Relaxed structures: Pm-3n V3Ge(110) on Im-3m W(110)

2 cells of V3Ge(110) on 9 of W(110), with [1-1-1] along [1-15]; the film is strained by +0.2% and +0.2% in the plane and −0.1% along its normal. The learned potential PET-MAD placed the film on the substrate, for up to three pairs of terminations. DFT then relaxed up to 6 Å on each side of the interface, with the rest of the substrate held and the rest of the film rigid, and the same atoms of each slab alone.

The interface (16 Ge, 48 V and 54 W atoms), relaxed in r2SCAN+rVV10:
118
Lattice="-2.7356 -7.7376 0 8.2069 0 0 0 0 38.4" pbc="T T F"
W -1.823 -6.445 6.622
W 0.913 -6.445 6.622
W 3.648 -6.445 6.622
W 0.001 -3.866 6.622
W 2.737 -3.866 6.622
W 5.472 -3.866 6.622
W 1.825 -1.287 6.622
W 4.56 -1.287 6.622
W 7.296 -1.287 6.622
W -2.734 -7.736 8.773
W 0.001 -7.736 8.773
W 2.737 -7.736 8.773
W -0.911 -5.157 8.773
W 1.825 -5.157 8.773
W 4.561 -5.157 8.773
W 0.913 -2.578 8.773
W 3.649 -2.578 8.773
W 6.384 -2.578 8.773
W -1.824 -6.448 11.001
W 0.912 -6.448 11.001
W 3.647 -6.448 11.001
W 0 -3.869 11.001
W 2.736 -3.869 11.001
W 5.471 -3.869 11.001
W 1.824 -1.29 11.001
W 4.559 -1.29 11.001
W 7.295 -1.29 11.001
W -0.914 -5.163 13.229
W 1.826 -5.16 13.24
W 4.559 -5.162 13.238
W 0.912 -2.579 13.235
W 3.65 -2.578 13.237
W 6.382 -2.58 13.237
W 2.739 -0.002 13.237
W 5.474 0 13.237
W 8.205 -0.001 13.239
W -1.828 -6.451 15.469
W 0.916 -6.45 15.466
W 3.647 -6.454 15.487
W -0.003 -3.874 15.457
W 2.745 -3.871 15.461
W 5.471 -3.877 15.465
W 1.827 -1.283 15.465
W 4.566 -1.283 15.483
W 7.293 -1.283 15.468
W 0.915 -2.599 17.635
W 0.02 -7.728 17.706
W 5.472 -7.718 17.691
W -0.912 -5.15 17.68
W 1.815 -5.207 17.679
W 4.538 -5.151 17.729
W 3.659 -2.575 17.666
W 6.383 -2.568 17.684
W 2.747 -7.725 17.766
V 2.591 -3.97 19.63
V 1.881 -1.292 19.654
V 7.34 -1.335 19.689
V -1.787 -6.205 19.751
V -0.042 -3.963 19.785
V 5.505 -3.7 19.81
V 4.626 -1.288 19.935
V 0.877 -6.572 19.975
V 3.612 -6.359 20.122
V -2.186 -7.564 21.388
V 3.415 -3.339 21.432
V 0.847 -2.38 21.425
Ge 1.403 -4.856 21.912
Ge 5.408 -5.009 21.962
Ge 2.901 -0.835 21.961
Ge 6.682 -1.011 22.056
V 2.138 -7.149 22.718
V -0.638 -6.229 22.688
V -0.72 -3.395 22.745
V 4.8 -2.497 22.783
V 4.803 -6.812 23.679
V 3.432 -4.869 23.684
V 2.06 -2.892 23.668
V 0.722 -0.953 23.682
V 0.681 -5.328 24.421
V 6.195 -4.351 24.412
V 3.481 -0.44 24.418
V 6.143 -1.46 24.49
Ge -1.355 -6.773 25.286
Ge 2.749 -6.773 25.285
Ge 0.014 -2.905 25.285
Ge 4.117 -2.904 25.286
V 4.8 -5.322 26.12
V 2.065 -4.356 26.121
V 2.065 -1.453 26.12
V 7.536 -0.487 26.121
V 0.698 -6.775 26.947
V -0.674 -4.838 26.947
V 6.169 -2.906 26.947
V 4.797 -0.969 26.947
V -2.047 -7.261 27.796
V 3.434 -6.289 27.797
V 3.424 -3.392 27.796
V 0.698 -2.421 27.797
Ge 1.387 -4.835 28.601
Ge 5.469 -4.847 28.599
Ge 2.734 -0.978 28.599
Ge 6.858 -0.966 28.601
V 1.991 -7.309 29.426
V -0.608 -6.241 29.429
V -0.745 -3.44 29.426
V 4.863 -2.372 29.429
V 4.795 -6.775 30.255
V 3.428 -4.841 30.256
V 2.059 -2.906 30.255
V 0.692 -0.973 30.256
V 0.761 -5.271 31.128
V 6.091 -4.407 31.128
V 6.232 -1.402 31.128
V 3.356 -0.538 31.128
Ge -1.327 -6.752 31.804
Ge 2.708 -6.798 31.803
Ge -0.027 -2.929 31.803
Ge 4.144 -2.884 31.804

The strained slab of Pm-3n V3Ge(110) alone (16 Ge and 48 V atoms), relaxed in r2SCAN+rVV10:
64
Lattice="-2.7356 -7.7376 0 8.2069 0 0 0 0 25.6" pbc="T T F"
V 5.024 -5.26 6.683
V 1.926 -4.548 6.683
V 2.289 -1.391 6.683
V 7.397 -0.679 6.683
V 0.725 -6.824 7.53
V -0.637 -4.886 7.53
V 6.196 -2.956 7.53
V 4.834 -1.017 7.53
V -2.065 -7.355 8.031
V 3.529 -6.301 8.031
V 3.407 -3.486 8.031
V 0.794 -2.432 8.031
Ge 1.436 -4.878 9.13
Ge 5.498 -4.907 9.13
Ge 2.763 -1.039 9.13
Ge 6.907 -1.01 9.13
V 2.083 -7.322 9.895
V -0.62 -6.332 9.895
V -0.652 -3.453 9.895
V 4.851 -2.464 9.895
V 4.834 -6.827 10.747
V 3.467 -4.893 10.746
V 2.099 -2.958 10.747
V 0.731 -1.024 10.746
V 0.724 -5.381 11.565
V 6.209 -4.404 11.565
V 6.195 -1.512 11.565
V 3.474 -0.535 11.565
Ge -1.321 -6.827 12.391
Ge 2.783 -6.828 12.39
Ge 0.047 -2.959 12.39
Ge 4.15 -2.958 12.391
V 4.834 -5.376 13.226
V 2.098 -4.41 13.226
V 2.098 -1.507 13.226
V 7.57 -0.541 13.226
V 0.731 -6.829 14.052
V -0.64 -4.892 14.052
V 6.202 -2.961 14.052
V 4.831 -1.024 14.052
V -2.013 -7.315 14.901
V 3.467 -6.344 14.902
V 3.458 -3.446 14.901
V 0.732 -2.475 14.902
Ge 1.42 -4.889 15.706
Ge 5.503 -4.901 15.705
Ge 2.767 -1.032 15.705
Ge 6.891 -1.021 15.706
V 2.025 -7.363 16.532
V -0.575 -6.296 16.534
V -0.711 -3.494 16.532
V 4.896 -2.427 16.534
V 4.829 -6.829 17.36
V 3.461 -4.896 17.362
V 2.093 -2.96 17.36
V 0.726 -1.027 17.362
V 0.794 -5.325 18.233
V 6.125 -4.461 18.233
V 6.266 -1.456 18.233
V 3.389 -0.592 18.233
Ge 2.742 -6.852 18.909
Ge -1.294 -6.807 18.91
Ge 0.006 -2.983 18.909
Ge 4.178 -2.938 18.91

The interface (16 Ge, 48 V and 54 W atoms), relaxed in r2SCAN+rVV10:
118
Lattice="-2.7356 -7.7376 0 8.2069 0 0 0 0 40.32" pbc="T T F"
W -1.823 -6.445 7.325
W 0.913 -6.445 7.325
W 3.648 -6.445 7.325
W 0.001 -3.866 7.325
W 2.737 -3.866 7.325
W 5.472 -3.866 7.325
W 1.825 -1.287 7.325
W 4.56 -1.287 7.325
W 7.296 -1.287 7.325
W -2.734 -7.736 9.476
W 0.001 -7.736 9.476
W 2.737 -7.736 9.476
W -0.911 -5.157 9.476
W 1.825 -5.157 9.476
W 4.561 -5.157 9.476
W 0.913 -2.578 9.476
W 3.649 -2.578 9.476
W 6.384 -2.578 9.476
W -1.824 -6.448 11.704
W 0.912 -6.448 11.704
W 3.647 -6.448 11.704
W 0 -3.869 11.704
W 2.736 -3.869 11.704
W 5.471 -3.869 11.704
W 1.824 -1.29 11.704
W 4.559 -1.29 11.704
W 7.295 -1.29 11.704
W -0.911 -5.161 13.939
W 1.825 -5.159 13.941
W 4.56 -5.158 13.937
W 0.907 -2.582 13.936
W 3.645 -2.579 13.941
W 6.387 -2.576 13.937
W 2.735 -0.002 13.938
W 5.469 -0.001 13.941
W 8.206 0.001 13.947
W -1.823 -6.451 16.169
W 3.65 -6.458 16.187
W 0.927 -6.444 16.168
W -0.008 -3.882 16.17
W 2.729 -3.87 16.166
W 5.476 -3.85 16.158
W 1.811 -1.297 16.17
W 4.567 -1.284 16.173
W 7.284 -1.292 16.184
W 0.02 -7.676 18.331
W 4.61 -5.119 18.293
W -0.917 -5.184 18.433
W 1.82 -5.142 18.446
W 0.85 -2.666 18.356
W 3.624 -2.57 18.381
W -0.019 -0.065 18.414
W 6.38 -2.596 18.466
W 5.488 -0.011 18.492
Ge 1.736 -1.261 20.223
Ge 3.539 -5.916 20.359
V 5.525 -3.911 20.511
V 4.473 -1.315 20.455
V -2.024 -6.666 20.56
V 0.854 -6.52 20.62
V 2.732 -3.6 20.642
V -0.023 -4.064 20.714
V 7.358 -1.737 21.046
V 6.055 -0.015 21.758
V -0.924 -6.076 22.427
V 4.676 -5.151 22.453
V 4.583 -2.365 22.486
V 2.114 -1.242 22.519
Ge 6.756 -3.638 23.048
Ge 5.415 -7.628 23.147
Ge 1.266 -7.526 23.19
Ge 2.593 -3.733 23.227
V 0.516 -5.128 23.95
V 3.323 -6.125 24.004
V 0.597 -2.287 23.961
V 6.077 -1.308 23.98
V -0.787 -7.546 24.823
V 6.057 -5.605 24.828
V 4.707 -3.648 24.833
V 3.313 -1.756 24.852
V 1.956 -7.059 25.653
V 1.955 -4.158 25.654
V -0.779 -3.19 25.653
V 7.427 -0.289 25.654
Ge -0.096 -5.608 26.489
Ge 4.008 -5.608 26.488
Ge 1.272 -1.739 26.488
Ge 5.375 -1.739 26.489
V -2.148 -7.059 27.324
V 6.059 -4.157 27.323
V 3.323 -3.19 27.324
V 3.323 -0.288 27.323
V 3.324 -7.545 28.134
V 1.955 -5.606 28.134
V 0.588 -3.676 28.134
V 7.426 -1.738 28.134
V -0.795 -6.101 28.997
V 4.67 -5.141 29.027
V 4.676 -2.232 28.997
V 1.934 -1.272 29.027
Ge 1.28 -7.535 29.764
Ge 5.366 -7.549 29.773
Ge 2.631 -3.68 29.773
Ge 6.752 -3.666 29.764
V 0.658 -5.071 30.66
V 6.129 -1.202 30.66
V 3.27 -6.127 30.801
V 0.534 -2.259 30.801
V -0.775 -7.521 31.395
V 6.08 -5.611 31.396
V 4.696 -3.652 31.395
V 3.345 -1.742 31.396
V 1.969 -4.146 32.236
V 7.44 -0.277 32.236
V 1.784 -7.181 32.282
V -0.952 -3.312 32.282
Ge -0.089 -5.606 33.044
Ge 5.382 -1.737 33.044

The strained slab of Pm-3n V3Ge(110) alone (16 Ge and 48 V atoms), relaxed in r2SCAN+rVV10:
64
Lattice="-2.7356 -7.7376 0 8.2069 0 0 0 0 26.88" pbc="T T F"
Ge 3.923 -5.701 6.861
Ge 1.188 -1.832 6.861
V -2.432 -7.294 7.619
V 3.04 -3.425 7.619
V 6.023 -4.226 7.7
V 3.282 -0.35 7.7
V 3.308 -7.612 8.529
V 1.912 -5.638 8.527
V 0.573 -3.743 8.529
V 7.383 -1.769 8.527
V -0.864 -6.18 9.149
V 4.732 -5.124 9.234
V 4.607 -2.311 9.15
V 1.998 -1.256 9.234
Ge 5.367 -7.578 10.144
Ge 2.631 -3.709 10.144
Ge 1.249 -7.587 10.152
Ge 6.721 -3.719 10.152
V 3.305 -6.135 10.942
V 0.571 -5.166 10.914
V 0.569 -2.266 10.943
V 6.042 -1.297 10.913
V -0.788 -7.569 11.778
V 6.059 -5.646 11.778
V 4.684 -3.7 11.778
V 3.323 -1.777 11.778
V 1.957 -7.088 12.605
V 1.956 -4.186 12.606
V -0.779 -3.219 12.605
V 7.427 -0.318 12.606
Ge -0.095 -5.637 13.441
Ge 4.008 -5.637 13.44
Ge 1.273 -1.768 13.44
Ge 5.376 -1.768 13.441
V -2.147 -7.088 14.276
V 6.06 -4.185 14.275
V 3.324 -3.219 14.276
V 3.324 -0.317 14.275
V 3.325 -7.574 15.086
V 1.955 -5.635 15.086
V 0.589 -3.705 15.086
V 7.426 -1.766 15.086
V -0.794 -6.13 15.949
V 4.677 -2.261 15.949
V 4.67 -5.17 15.979
V 1.935 -1.301 15.979
Ge 1.281 -7.564 16.716
Ge 5.367 -7.578 16.725
Ge 2.631 -3.709 16.725
Ge 6.752 -3.695 16.716
V 0.658 -5.1 17.612
V 6.13 -1.231 17.612
V 3.27 -6.156 17.753
V 0.535 -2.288 17.753
V -0.775 -7.55 18.347
V 6.081 -5.64 18.348
V 4.697 -3.681 18.347
V 3.345 -1.771 18.348
V 1.785 -7.21 19.234
V 1.969 -4.175 19.188
V -0.951 -3.341 19.234
V 7.441 -0.306 19.188
Ge -0.088 -5.635 19.996
Ge 5.383 -1.766 19.996
